Relaxed point defects in CdSnAsP (I212121)

Each is one defect in a periodic cell, named by the atoms that it adds and removes. Nearby atoms may have rearranged, and its site needn't be the most stable one. Unless it was free, the lattice is the bulk crystal's, which may come from another functional.

One interstitial Co atom (As12Cd12CoP12Sn12, charge +2, atomic moments summing to 2.6 μB), loosely relaxed in r2SCAN+rVV10:
49
Lattice="-2.9833 -9.0593 -5.8901 2.9833 -9.0593 5.8901 -11.9332 0 0" pbc="T T T"
Cd -2.94 -7.56 -4.528
Cd -8.956 -7.53 -4.521
Sn -6.133 -10.603 -4.443
Sn -11.817 -10.549 -4.402
As -4.472 -12.046 -2.982
As -13.413 -9.086 -2.958
As -4.468 -6.07 -2.976
As -10.394 -12.118 -2.922
As -7.51 -9.035 -2.92
As -10.452 -6.037 -2.94
Sn -5.966 -7.541 -1.455
Sn -11.956 -13.583 -1.448
Sn -5.987 -13.645 -1.44
Sn -11.934 -7.56 -1.449
Cd -2.998 -4.572 -1.38
Cd -8.956 -10.588 -1.343
Cd -2.979 -10.565 -1.339
Cd -9.019 -4.545 -1.335
P -4.518 -2.994 -0.051
P -10.452 -15.037 -0.035
P -4.465 -15.015 0.017
P -7.442 -12.163 -0.016
P -1.523 -12.166 0.006
P -10.439 -8.99 -0.01
P -4.48 -8.982 -0.008
P -7.481 -6.112 -0.008
P -1.519 -6.143 -0.02
P -7.431 -0.051 -0.019
P -1.5 -0.133 -0.013
P -10.509 -2.829 0.085
Co -0.352 -1.734 1.064
Cd -5.941 -10.594 1.333
Cd -0.004 -10.58 1.31
Sn -8.945 -13.626 1.409
Sn -8.962 -7.55 1.431
Cd -5.978 -4.567 1.351
Cd -0.019 -4.646 1.357
Sn -3.001 -13.583 1.49
Sn -2.972 -7.583 1.461
As 1.441 -12.141 2.877
As -1.461 -9.099 2.938
As -7.406 -9.031 2.891
As -4.477 -6.055 2.918
As -4.539 -12.087 2.983
As 1.486 -6.057 2.958
Sn -8.962 -10.583 4.23
Sn -3.001 -10.573 4.416
Cd -5.964 -7.554 4.529
Cd -0.057 -7.532 4.503
